Relaxed surfaces of LaSiOs2 (Cmcm)

Miller indices refer to the conventional cell with roughly a = 4.3 Å, b = 16.4 Å, c = 4.3 Å. A slab's termination, or an adsorbate's site, needn't be the most stable one. Unless it was free, the lattice is the bulk crystal's, which may come from another functional.

A (010) slab (2 La, 4 Os and 2 Si atoms), relaxed in RPBE with the first 5 atoms held:
8
Lattice="4.2853 0 0 0 4.3687 0 0 0 22.8298" pbc="T T F"
Si 1.071 0 6.752
Os 3.214 0 7.715
Os 1.071 2.184 7.683
Si 3.214 2.184 8.875
La 1.071 0 10.188
Os 3.214 2.184 11.49
Os 1.071 2.184 12.545
La 3.214 0 13.624

A (010) slab (2 La, 4 Os and 2 Si atoms), relaxed in RPBE with the first 4 atoms held:
8
Lattice="4.2853 0 0 0 4.3687 0 0 0 22.8298" pbc="T T F"
La 3.214 0 6.743
Os 1.071 2.184 7.832
Os 3.214 2.184 8.896
La 1.071 0 10.142
Si 3.214 2.184 11.477
Os 3.214 0 12.627
Os 1.071 2.184 12.659
Si 1.071 0 13.588

A (010) slab with N added as an adsorbate (4 La, 1 N, 8 Os and 4 Si atoms), relaxed in RPBE with the first 10 atoms held:
17
Lattice="4.2853 4.3687 0 -4.2853 4.3687 0 0 0 22.8298" pbc="T T F"
Si -3.214 4.369 6.752
Si 1.071 4.369 6.752
Os 1.071 2.184 7.683
Os -1.071 4.369 7.715
Os 3.214 4.369 7.715
Os 1.071 6.553 7.683
Si -1.071 2.184 8.875
Si -1.071 6.553 8.875
La -3.214 4.369 10.188
La 1.071 4.369 10.188
Os -1.073 2.185 11.552
Os -1.073 6.553 11.552
Os 1.07 2.549 12.623
Os 1.07 6.189 12.623
N 1.07 4.369 13.436
La -1.325 4.369 13.722
La 3.465 4.369 13.724

A (010) slab with N added as an adsorbate (4 La, 1 N, 8 Os and 4 Si atoms), relaxed in RPBE with the first 10 atoms held:
17
Lattice="4.2853 4.3687 0 -4.2853 4.3687 0 0 0 22.8298" pbc="T T F"
Si -3.214 4.369 6.752
Si 1.071 4.369 6.752
Os 1.071 2.184 7.683
Os -1.071 4.369 7.715
Os 3.214 4.369 7.715
Os 1.071 6.553 7.683
Si -1.071 2.184 8.875
Si -1.071 6.553 8.875
La -3.214 4.369 10.188
La 1.071 4.369 10.188
Os -1.049 2.181 11.484
Os -1.092 6.55 11.484
Os 1.073 6.495 12.522
Os 1.072 2.108 12.638
La -1.09 4.328 13.69
La 3.236 4.33 13.692
N -3.211 5.409 14.145

A (010) slab (4 La, 8 Os and 4 Si atoms), relaxed in RPBE with the first 10 atoms held:
16
Lattice="4.2853 4.3687 0 -4.2853 4.3687 0 0 0 22.8298" pbc="T T F"
Si -3.214 4.369 6.752
Si 1.071 4.369 6.752
Os 1.071 2.184 7.683
Os -1.071 4.369 7.715
Os 3.214 4.369 7.715
Os 1.071 6.553 7.683
Si -1.071 2.184 8.875
Si -1.071 6.553 8.875
La -3.214 4.369 10.188
La 1.071 4.369 10.188
Os -1.073 2.185 11.492
Os -1.073 6.553 11.492
Os 1.07 2.173 12.545
Os 1.07 6.565 12.545
La -1.064 4.369 13.626
La 3.203 4.369 13.628
